Relaxed structures: Cmcm InI(001) on P63/mmc MoTe2(0001)

3 cells of InI(001) on 8 of MoTe2(0001), with [3-10] along [5-4-10]; the film is strained by −2.6% and −2.7% in the plane and +3.7% along its normal. The learned potential PET-MAD placed the film on the substrate, for up to three pairs of terminations. DFT then relaxed up to 6 Å on each side of the interface, with the rest of the substrate held and the rest of the film rigid, and the same atoms of each slab alone.

The strained slab of Cmcm InI(001) alone (30 I and 30 In atoms), relaxed in r2SCAN+rVV10:
60
Lattice="-1.7729 9.2123 0 -8.8645 -3.0708 0 0 0 35.84" pbc="T T F"
I -2.787 0.849 6.942
I -9.28 1.869 6.943
I -6.92 5.964 6.943
In -6.54 0.308 7.08
In -4.183 4.403 7.078
In -1.827 8.503 7.075
In -4.388 -0.988 9.284
In -2.021 3.115 9.278
In -8.526 4.134 9.269
I -8.165 -1.495 9.373
I -5.8 2.601 9.375
I -3.436 6.695 9.373
In -6.366 0.247 11.813
I -2.638 0.761 11.809
I -9.139 1.784 11.809
In -4.002 4.342 11.813
I -6.775 5.879 11.809
In -1.638 8.436 11.813
I -8.086 -1.55 14.252
In -4.356 -1.044 14.255
I -5.722 2.544 14.252
In -1.992 3.051 14.255
In -8.493 4.074 14.255
I -3.358 6.638 14.252
In -6.366 0.247 16.698
I -2.638 0.761 16.694
I -9.139 1.784 16.694
In -4.002 4.342 16.698
I -6.775 5.879 16.694
In -1.638 8.436 16.698
I -8.086 -1.55 19.136
In -4.356 -1.044 19.14
I -5.722 2.544 19.136
In -1.992 3.051 19.14
In -8.493 4.074 19.14
I -3.358 6.638 19.136
In -6.366 0.247 21.583
I -2.638 0.761 21.578
I -9.139 1.784 21.578
In -4.002 4.342 21.583
I -6.775 5.879 21.578
In -1.638 8.436 21.583
I -8.086 -1.55 24.021
In -4.356 -1.044 24.024
I -5.722 2.544 24.021
In -1.992 3.051 24.024
In -8.493 4.074 24.024
I -3.358 6.638 24.021
I -2.565 0.72 26.493
I -9.066 1.743 26.493
I -6.702 5.838 26.493
In -6.31 0.221 26.577
In -3.946 4.315 26.577
In -10.447 5.339 26.577
In -4.174 -1.107 28.816
In -1.81 2.987 28.816
In -8.311 4.011 28.816
I -7.894 -1.664 28.937
I -5.531 2.431 28.937
I -3.167 6.525 28.937
